Relaxed structures from a DFT study of atomic Cl adsorbed on Si-terminated C54-TiSi2(111) precovered with 8.8 Br per nm²

They can include metastable forms and reference structures, such as a clean host or a free molecule. Learned potentials proposed many of the starting structures, and made any amorphous part.

A slab (Br12ClSi48Ti24), relaxed in rev-vdW-DF2 with the first 30 atoms held:
85
Lattice="11.8869 0 0 -3.2621 11.4608 0 0 0 22.5" pbc="T T F"
Si 0.07 2.651 6
Si 6.014 2.651 6
Si 2.945 6.471 6
Si 8.889 6.471 6
Si -0.123 10.292 6
Si 5.82 10.292 6
Si 3.042 1.896 6.934
Si 8.986 1.896 6.934
Si -0.026 5.716 6.934
Si 5.917 5.716 6.934
Si 2.849 9.536 6.934
Si 8.792 9.536 6.934
Ti 5.072 0.384 7.256
Ti 11.016 0.384 7.256
Ti 2.004 4.204 7.256
Ti 7.947 4.204 7.256
Ti -1.065 8.024 7.256
Ti 4.879 8.024 7.256
Ti -0.968 3.448 8.19
Ti 4.975 3.448 8.19
Ti 1.907 7.269 8.19
Ti 7.85 7.269 8.19
Ti -1.162 11.089 8.19
Ti 4.782 11.089 8.19
Si 1.062 1.936 8.512
Si 7.005 1.936 8.512
Si 3.937 5.757 8.512
Si 9.88 5.757 8.512
Si 0.868 9.577 8.512
Si 6.812 9.577 8.512
Si 3.99 1.228 9.432
Si 0.896 5.04 9.448
Si 6.839 5.027 9.441
Si 3.819 8.843 9.418
Si -2.133 8.85 9.438
Si 9.963 1.183 9.453
Si 8.809 3.444 9.7
Si 2.909 3.479 9.696
Si -0.167 7.314 9.68
Si 5.811 7.306 9.722
Si 2.692 11.11 9.684
Si 8.703 11.068 9.733
Si 2.896 6.538 10.534
Si -0.05 2.702 10.576
Si 5.891 2.684 10.635
Si 8.816 6.458 10.56
Si 5.881 10.319 10.782
Si -0.134 10.368 10.758
Ti 7.903 1.109 10.98
Ti 1.97 1.207 11.03
Ti 4.849 5.005 11.123
Ti 1.846 8.807 11.07
Ti -1.038 5.001 11.226
Ti 7.877 8.727 11.201
Ti 10.981 0.379 11.946
Ti 4.977 0.474 11.913
Ti 1.81 4.21 11.886
Ti -1.179 7.933 11.944
Si 3.756 10.202 11.85
Ti 7.807 4.132 11.979
Si 0.997 6.609 12.01
Ti 4.781 7.879 12.005
Si 9.793 2.584 12.088
Si 3.828 2.717 12.113
Si 6.836 6.441 12.102
Si -2.118 10.365 12.117
Si 3.183 6.173 13.117
Si 8.995 6.355 13.139
Si 0.67 1.956 13.218
Si 5.769 3.213 13.246
Br 7.031 0.389 13.56
Si 1.446 9.189 13.584
Br -0.062 4.292 13.688
Si 7.681 9.331 13.711
Br 0.353 11.268 14.139
Br 10.048 0.011 14.332
Br 8.809 3.11 14.267
Br -0.283 7.798 14.467
Br 5.641 8.153 14.492
Cl 1.238 1.759 15.231
Br 3.009 5.545 15.312
Br 8.788 6.159 15.448
Br 5.528 3.059 15.509
Br 2.628 9.215 15.546
Br 8.994 9.532 15.581

A slab (Br12ClSi48Ti24), relaxed in rev-vdW-DF2 with the first 30 atoms held:
85
Lattice="11.8869 0 0 -3.2621 11.4608 0 0 0 22.5" pbc="T T F"
Si 0.07 2.651 6
Si 6.014 2.651 6
Si 2.945 6.471 6
Si 8.889 6.471 6
Si -0.123 10.292 6
Si 5.82 10.292 6
Si 3.042 1.896 6.934
Si 8.986 1.896 6.934
Si -0.026 5.716 6.934
Si 5.917 5.716 6.934
Si 2.849 9.536 6.934
Si 8.792 9.536 6.934
Ti 5.072 0.384 7.256
Ti 11.016 0.384 7.256
Ti 2.004 4.204 7.256
Ti 7.947 4.204 7.256
Ti -1.065 8.024 7.256
Ti 4.879 8.024 7.256
Ti -0.968 3.448 8.19
Ti 4.975 3.448 8.19
Ti 1.907 7.269 8.19
Ti 7.85 7.269 8.19
Ti -1.162 11.089 8.19
Ti 4.782 11.089 8.19
Si 1.062 1.936 8.512
Si 7.005 1.936 8.512
Si 3.937 5.757 8.512
Si 9.88 5.757 8.512
Si 0.868 9.577 8.512
Si 6.812 9.577 8.512
Si 0.902 5.054 9.416
Si 6.862 5.054 9.399
Si 3.838 8.831 9.416
Si -2.139 8.857 9.435
Si 3.951 1.229 9.462
Si 9.912 1.206 9.469
Si 2.888 3.511 9.705
Si 8.832 3.499 9.7
Si -0.19 7.3 9.665
Si 5.801 7.298 9.711
Si 2.658 11.119 9.678
Si 8.658 11.109 9.705
Si 6.013 2.729 10.54
Si 0.038 2.728 10.589
Si 2.913 6.5 10.635
Si 8.81 6.463 10.619
Si -0.238 10.322 10.645
Si 5.786 10.262 10.641
Ti 1.794 8.789 10.883
Ti 4.938 4.985 11.045
Ti 7.78 8.736 11.105
Ti 7.945 1.125 11.195
Ti 2.029 1.215 11.23
Ti -0.99 5.025 11.156
Ti 10.828 0.363 11.914
Ti -1.204 7.991 11.923
Si 3.715 10.245 11.87
Ti 1.935 4.206 11.998
Ti 7.868 4.177 12.008
Si 0.93 6.614 11.996
Ti 4.728 7.907 11.96
Si -2.258 10.369 12.04
Ti 4.916 0.265 12.056
Si 9.904 2.723 12.057
Si 4.041 2.752 12.106
Si 6.802 6.449 12.127
Si 6.253 2.4 13.097
Si 0.396 1.981 13.283
Si 8.878 6.688 13.273
Si 1.563 8.92 13.321
Si 2.876 6.756 13.435
Si 7.49 9.188 13.534
Br 8.915 0.252 13.642
Br -0.075 4.462 13.647
Br 2.933 0.308 13.665
Br 3.277 3.788 14.231
Br 8.896 3.523 14.291
Br 5.49 8.322 14.494
Br -0.419 8.386 14.467
Br 2.525 10.492 14.74
Cl 0.554 1.853 15.384
Br 6.068 2.27 15.429
Br 8.383 10.088 15.394
Br 8.691 6.578 15.59
Br 2.627 6.694 15.755

A slab (Br12ClSi48Ti24), relaxed in rev-vdW-DF2 with the first 30 atoms held:
85
Lattice="11.8869 0 0 -3.2621 11.4608 0 0 0 22.5" pbc="T T F"
Si 0.07 2.651 6
Si 6.014 2.651 6
Si 2.945 6.471 6
Si 8.889 6.471 6
Si -0.123 10.292 6
Si 5.82 10.292 6
Si 3.042 1.896 6.934
Si 8.986 1.896 6.934
Si -0.026 5.716 6.934
Si 5.917 5.716 6.934
Si 2.849 9.536 6.934
Si 8.792 9.536 6.934
Ti 5.072 0.384 7.256
Ti 11.016 0.384 7.256
Ti 2.004 4.204 7.256
Ti 7.947 4.204 7.256
Ti -1.065 8.024 7.256
Ti 4.879 8.024 7.256
Ti -0.968 3.448 8.19
Ti 4.975 3.448 8.19
Ti 1.907 7.269 8.19
Ti 7.85 7.269 8.19
Ti -1.162 11.089 8.19
Ti 4.782 11.089 8.19
Si 1.062 1.936 8.512
Si 7.005 1.936 8.512
Si 3.937 5.757 8.512
Si 9.88 5.757 8.512
Si 0.868 9.577 8.512
Si 6.812 9.577 8.512
Si 3.984 1.242 9.426
Si 9.908 1.239 9.42
Si 0.927 5.025 9.398
Si 6.835 5.007 9.413
Si -2.173 8.734 9.389
Si 3.817 8.896 9.418
Si 8.597 11.204 9.607
Si 2.893 3.483 9.735
Si 8.839 3.484 9.692
Si -0.206 7.282 9.668
Si 5.779 7.264 9.701
Si 2.719 11.163 9.719
Si 3.009 6.674 10.455
Si 5.924 2.68 10.637
Si 0.024 2.685 10.657
Si 5.864 10.409 10.747
Si 8.777 6.396 10.755
Si 0.002 10.422 10.79
Ti 7.689 8.681 10.939
Ti 1.994 1.13 11.027
Ti 7.959 1.161 11.043
Ti -1.025 4.954 10.985
Ti 4.849 4.989 11.07
Ti 1.861 8.831 11.172
Si -2.216 10.102 11.486
Si 1.034 6.577 11.848
Si 3.803 10.235 11.932
Ti 11.08 0.353 11.968
Ti 5.105 0.508 12.008
Ti 7.835 4.102 11.961
Ti -1.27 7.764 11.999
Ti 4.783 7.927 11.986
Si 9.946 2.622 12.143
Si 3.858 2.716 12.076
Ti 1.738 4.162 12.085
Si 6.77 6.379 12.171
Si 3.2 6.146 12.904
Si 5.788 3.28 13.227
Cl 1.322 0.647 13.444
Si 7.027 8.923 13.356
Si 0.213 2.591 13.493
Br 7.361 0.445 13.606
Br -0.551 5.617 13.574
Si 8.551 7.096 13.569
Si 1.211 9.286 13.644
Br 8.806 3.533 14.279
Br -1.087 9.003 14.335
Br 4.293 0.057 14.542
Br 7.165 10.975 14.51
Br 5.196 8.182 14.601
Br 2.604 4.676 14.693
Br 5.629 3.298 15.524
Br 1.991 8.281 15.556
Br -0.061 2.577 15.782
Br 8.572 6.708 15.847

A slab (Br12ClSi48Ti24), relaxed in rev-vdW-DF2 with the first 30 atoms held:
85
Lattice="11.8869 0 0 -3.2621 11.4608 0 0 0 22.5" pbc="T T F"
Si 0.07 2.651 6
Si 6.014 2.651 6
Si 2.945 6.471 6
Si 8.889 6.471 6
Si -0.123 10.292 6
Si 5.82 10.292 6
Si 3.042 1.896 6.934
Si 8.986 1.896 6.934
Si -0.026 5.716 6.934
Si 5.917 5.716 6.934
Si 2.849 9.536 6.934
Si 8.792 9.536 6.934
Ti 5.072 0.384 7.256
Ti 11.016 0.384 7.256
Ti 2.004 4.204 7.256
Ti 7.947 4.204 7.256
Ti -1.065 8.024 7.256
Ti 4.879 8.024 7.256
Ti -0.968 3.448 8.19
Ti 4.975 3.448 8.19
Ti 1.907 7.269 8.19
Ti 7.85 7.269 8.19
Ti -1.162 11.089 8.19
Ti 4.782 11.089 8.19
Si 1.062 1.936 8.512
Si 7.005 1.936 8.512
Si 3.937 5.757 8.512
Si 9.88 5.757 8.512
Si 0.868 9.577 8.512
Si 6.812 9.577 8.512
Si 3.992 1.239 9.427
Si 9.909 1.211 9.427
Si 6.845 5.041 9.434
Si -2.136 8.877 9.413
Si 0.921 5.012 9.457
Si 3.786 8.827 9.464
Si 2.941 3.473 9.72
Si 8.854 3.465 9.7
Si -0.162 7.269 9.706
Si 5.759 7.306 9.718
Si 2.711 11.111 9.683
Si 8.647 11.145 9.709
Si 8.827 6.545 10.5
Si -0.133 10.455 10.505
Si -0.031 2.648 10.623
Si 5.875 2.695 10.581
Si 2.873 6.405 10.685
Si 5.848 10.359 10.783
Ti 7.812 8.79 11.031
Ti 2.025 1.197 11.089
Ti 7.916 1.196 11.077
Ti -1.109 4.948 11.066
Ti 1.779 8.755 11.08
Ti 4.944 4.984 11.202
Ti 4.992 0.391 11.939
Ti 1.834 4.106 11.908
Si 3.747 10.376 11.947
Ti 10.97 0.419 12
Ti 7.791 4.161 11.954
Si 6.913 6.602 12.013
Ti -1.184 7.907 12.048
Ti 4.72 7.961 12.049
Si 9.868 2.708 12.096
Si 0.856 6.413 12.067
Si -2.177 10.267 12.066
Si 3.955 2.707 12.257
Si 0.186 9.89 12.805
Si 9.098 6.193 12.932
Si 6.33 2.363 13.096
Si 0 3.036 13.273
Br 2.537 8.033 13.517
Br 4.819 5.766 13.86
Br 9.366 0.038 14.096
Br 0.894 0.171 14.078
Si 5.656 9.118 14.243
Si 2.478 4.544 14.347
Br 1.151 11.116 14.513
Br 8.414 4.754 14.636
Br -0.767 7.882 14.631
Br 7.626 8.506 15.213
Br 6.681 1.986 15.355
Br -0.511 3.042 15.513
Br 3.305 2.832 15.577
Cl 4.431 9.259 15.948
Br 1.858 5.879 16.066

A slab (Br12ClSi48Ti24), relaxed in rev-vdW-DF2 with the first 30 atoms held:
85
Lattice="11.8869 0 0 -3.2621 11.4608 0 0 0 22.5" pbc="T T F"
Si 0.07 2.651 6
Si 6.014 2.651 6
Si 2.945 6.471 6
Si 8.889 6.471 6
Si -0.123 10.292 6
Si 5.82 10.292 6
Si 3.042 1.896 6.934
Si 8.986 1.896 6.934
Si -0.026 5.716 6.934
Si 5.917 5.716 6.934
Si 2.849 9.536 6.934
Si 8.792 9.536 6.934
Ti 5.072 0.384 7.256
Ti 11.016 0.384 7.256
Ti 2.004 4.204 7.256
Ti 7.947 4.204 7.256
Ti -1.065 8.024 7.256
Ti 4.879 8.024 7.256
Ti -0.968 3.448 8.19
Ti 4.975 3.448 8.19
Ti 1.907 7.269 8.19
Ti 7.85 7.269 8.19
Ti -1.162 11.089 8.19
Ti 4.782 11.089 8.19
Si 1.062 1.936 8.512
Si 7.005 1.936 8.512
Si 3.937 5.757 8.512
Si 9.88 5.757 8.512
Si 0.868 9.577 8.512
Si 6.812 9.577 8.512
Si 3.982 1.24 9.427
Si 9.912 1.238 9.418
Si 0.925 5.023 9.398
Si 6.833 5.01 9.412
Si -2.166 8.744 9.395
Si 3.816 8.89 9.417
Si 8.6 11.193 9.61
Si 2.893 3.484 9.735
Si 8.835 3.485 9.683
Si -0.202 7.283 9.674
Si 5.782 7.268 9.707
Si 2.714 11.159 9.715
Si 3.01 6.665 10.464
Si 5.92 2.678 10.632
Si 0.024 2.678 10.661
Si 5.861 10.408 10.733
Si 8.774 6.4 10.755
Si 0.004 10.414 10.803
Ti 7.696 8.692 10.94
Ti 1.999 1.125 11.03
Ti 7.957 1.16 11.028
Ti -1.028 4.954 10.985
Ti 4.856 4.988 11.078
Ti 1.865 8.823 11.168
Si -2.215 10.121 11.515
Si 1.036 6.569 11.862
Si 3.803 10.238 11.92
Ti 11.057 0.352 11.964
Ti 5.116 0.509 12.009
Ti 7.817 4.103 11.951
Ti -1.27 7.776 12.001
Ti 4.781 7.926 11.991
Si 9.927 2.627 12.114
Si 3.851 2.705 12.066
Ti 1.729 4.148 12.092
Si 6.781 6.394 12.187
Si 3.197 6.131 12.92
Si 5.772 3.269 13.224
Si 7.009 8.996 13.334
Si 0.132 2.632 13.503
Br 7.392 0.466 13.581
Br 1.371 0.585 13.608
Br -0.589 5.63 13.571
Si 8.537 7.171 13.575
Si 1.272 9.224 13.662
Br 8.743 3.588 14.27
Cl 7.088 10.954 14.31
Br -1.015 8.938 14.373
Br 5.201 8.257 14.6
Br 1.138 11.448 14.586
Br 2.569 4.61 14.679
Br 5.597 3.284 15.52
Br 2.035 8.181 15.57
Br -0.207 2.646 15.791
Br 8.542 6.771 15.85

A slab (Br12Si48Ti24), relaxed in rev-vdW-DF2 with the first 30 atoms held:
84
Lattice="11.8869 0 0 -3.2621 11.4608 0 0 0 22.5" pbc="T T F"
Si 0.07 2.651 6
Si 6.014 2.651 6
Si 2.945 6.471 6
Si 8.889 6.471 6
Si -0.123 10.292 6
Si 5.82 10.292 6
Si 3.042 1.896 6.934
Si 8.986 1.896 6.934
Si -0.026 5.716 6.934
Si 5.917 5.716 6.934
Si 2.849 9.536 6.934
Si 8.792 9.536 6.934
Ti 5.072 0.384 7.256
Ti 11.016 0.384 7.256
Ti 2.004 4.204 7.256
Ti 7.947 4.204 7.256
Ti -1.065 8.024 7.256
Ti 4.879 8.024 7.256
Ti -0.968 3.448 8.19
Ti 4.975 3.448 8.19
Ti 1.907 7.269 8.19
Ti 7.85 7.269 8.19
Ti -1.162 11.089 8.19
Ti 4.782 11.089 8.19
Si 1.062 1.936 8.512
Si 7.005 1.936 8.512
Si 3.937 5.757 8.512
Si 9.88 5.757 8.512
Si 0.868 9.577 8.512
Si 6.812 9.577 8.512
Si 3.985 1.23 9.438
Si 9.932 1.185 9.437
Si 6.835 5.045 9.426
Si 0.923 5.054 9.419
Si -2.136 8.832 9.447
Si 3.801 8.846 9.435
Si 2.922 3.482 9.708
Si 8.807 3.454 9.685
Si -0.159 7.3 9.708
Si 5.797 7.307 9.709
Si 2.701 11.128 9.688
Si 8.681 11.056 9.716
Si 0.026 2.76 10.483
Si 5.906 2.695 10.626
Si 2.843 6.506 10.56
Si 8.797 6.454 10.586
Si -0.116 10.336 10.743
Si 5.847 10.318 10.768
Ti 7.929 1.151 11.021
Ti 1.978 1.169 11.052
Ti -1.044 5.001 11.065
Ti 4.836 5.006 11.113
Ti 7.841 8.728 11.197
Ti 1.838 8.771 11.161
Ti 10.953 0.337 11.948
Ti 4.974 0.471 11.917
Ti 1.87 4.222 11.936
Si 3.732 10.248 11.864
Ti 7.856 4.187 11.96
Ti -1.212 7.876 11.971
Ti 4.765 7.936 11.968
Si 9.876 2.648 12.079
Si 3.875 2.732 12.11
Si 6.779 6.448 12.08
Si 0.937 6.518 12.127
Si -2.135 10.327 12.056
Si 0.362 2.315 12.791
Si 3.201 6.249 13.138
Si 5.858 3.207 13.227
Si 8.847 6.54 13.222
Br 7.046 0.437 13.602
Si 1.345 9.256 13.652
Si 7.663 9.429 13.697
Br 0.16 11.4 14.073
Br 9.121 3.414 14.248
Br 10.111 0.188 14.367
Br 5.529 8.45 14.434
Br -0.331 7.785 14.528
Br 1.165 3.554 14.579
Br 3.282 5.965 15.418
Br 5.578 3.134 15.492
Br 8.351 6.344 15.489
Br 9.014 9.65 15.546
Br 2.453 9.464 15.642
